Relaxed structures: LaAl0.75Lu0.25O3/Sr0.5Pb0.5Sn0.75Ge0.25O3 on SrTiO3(001)

Each layer is strained to the substrate's lattice, and an alloy is one ordered cell. In a superlattice, the layers' middles were held while the interfaces relaxed.

Bulk Sr0.5Pb0.5Sn0.75Ge0.25O3, strained in its (001) plane, started from a⁻a⁻c⁻ tilts (Sr0.5Pb0.5Sn0.75Ge0.25O3), relaxed in r2SCAN:
{"group": "P-1", "cell": {"a": 5.524, "b": 5.524, "c": 8.231, "alpha": 90.23, "beta": 90.32, "gamma": 90.0}, "sites": [["Ge", "1h", 0.5, 0.5, 0.5], ["O", "2i", 0.0169, 0.9862, 0.2523], ["O", "2i", 0.192, 0.3086, 0.998], ["O", "2i", 0.2362, 0.7152, 0.5131], ["O", "2i", 0.2925, 0.2279, 0.5022], ["O", "2i", 0.3121, 0.8112, 0.9899], ["O", "2i", 0.4756, 0.5101, 0.2612], ["Pb", "2i", 0.0123, 0.5034, 0.2582], ["Sn", "1a", 0, 0, 0], ["Sn", "1b", 0, 0, 0.5], ["Sn", "1e", 0.5, 0.5, 0], ["Sr", "2i", 0.4998, 0.9999, 0.7396]]}

A superlattice of the two layers (8 Al, 3 Ge, 11 La, 3 Lu, 72 O, 6 Pb, 10 Sn and 7 Sr atoms), relaxed in r2SCAN:
120
Lattice="5.524 0 0 0 5.524 0 -0.1379 0.0625 48.2199" pbc="T T T"
O 4.334 1.437 0.133
O 4.073 4.302 0.145
O 2.506 2.752 1.82
La 2.743 5.515 1.85
O 0.299 0.053 1.887
La 0.019 2.733 1.859
O 3.938 1.001 3.687
O 4.563 3.949 3.684
Al 0.001 0.029 3.884
Lu 2.777 2.79 3.922
O 0.979 1.623 4.101
O 1.588 4.569 4.108
La 2.773 0.077 5.942
La 0.01 2.881 5.936
O 5.211 5.508 5.904
O 3.075 2.839 6.014
O 1.409 1.407 7.563
O 1.348 4.185 7.609
Al 0.004 0.064 7.808
Al 2.766 2.826 7.808
O 4.185 1.468 8.008
O 4.123 4.245 8.054
O 2.457 2.818 9.607
La 2.765 0.043 9.676
O 0.33 0.145 9.709
La 0.005 2.766 9.681
O 3.957 1.086 11.489
O 4.549 4.035 11.485
Al 0.006 0.096 11.713
Lu 2.768 2.858 11.713
O 0.988 1.682 11.94
O 1.58 4.63 11.936
O 5.207 0.048 13.716
La 2.772 0.15 13.75
La 0.008 2.95 13.745
O 3.08 2.898 13.819
O 1.409 1.477 15.353
O 1.351 4.254 15.403
Al 0.007 0.134 15.599
Al 2.767 2.889 15.608
O 4.186 1.535 15.799
O 4.125 4.313 15.85
O 2.452 2.88 17.396
La 2.771 0.106 17.469
O 0.333 0.218 17.48
La 0.003 2.842 17.467
O 3.999 1.21 19.212
O 4.489 4.151 19.244
Al 0.006 0.182 19.412
Lu 2.758 2.931 19.499
O 0.988 1.741 19.708
O 1.494 4.633 19.667
La 0.018 3.133 21.406
O 5.235 0.077 21.518
Sr 2.72 0.294 21.455
O 3.092 2.906 21.627
O 1.058 1.872 23.328
O 1.654 4.596 23.391
Sn -0.036 0.189 23.562
Sn 2.767 2.93 23.656
O 3.781 1.206 23.822
O 4.473 3.98 23.77
O 0.193 0.131 25.645
Pb 0.009 2.926 25.719
O 2.54 2.966 25.741
Sr 2.742 0.122 25.757
O 4.147 1.669 27.536
O 3.943 4.357 27.606
Sn -0.012 0.15 27.671
Ge 2.729 2.9 27.694
O 1.563 1.438 27.765
O 1.331 4.145 27.829
Sr 2.742 0.131 29.635
O 2.897 2.858 29.631
O 5.363 0.202 29.698
Pb 5.431 2.89 29.662
O 1.015 1.838 31.742
O 1.679 4.614 31.677
Sn -0.046 0.133 31.76
O 3.754 1.175 31.844
Sn 2.716 2.895 31.76
O 4.418 3.952 31.778
O 0.037 0.05 33.837
Sr 2.707 0.123 33.903
Pb 0.011 2.903 33.885
O 2.568 2.942 33.909
O 4.15 1.688 35.766
Sn -0.069 0.115 35.875
O 1.546 1.375 35.894
Ge 2.693 2.877 35.875
O 3.84 4.38 35.857
O 1.236 4.066 35.985
Sr 2.68 0.107 37.847
O 2.818 2.812 37.841
O 5.35 0.18 37.913
Pb 5.375 2.852 37.865
O 0.959 1.809 39.943
O 1.626 4.582 39.899
Sn -0.094 0.102 40.001
Sn 2.659 2.861 39.982
O 4.356 3.927 40.025
O 3.705 1.147 40.075
Sr 2.646 0.1 42.128
Pb -0.063 2.872 42.118
O 2.475 2.875 42.128
O 0.027 5.567 42.08
O 4.082 1.637 43.952
O 3.798 4.328 43.983
Sn 5.392 0.09 44.14
Ge 2.655 2.839 44.055
O 1.49 1.345 44.19
O 1.183 4.025 44.236
O 2.833 2.858 45.999
Pb -0.101 2.898 46.093
Sr 2.63 5.546 46.084
O 5.212 5.51 46.174
O 1.405 1.188 48.006
Sn 2.64 2.798 48.018
O 1.049 4.076 48.042
Al -0.103 5.579 48.125
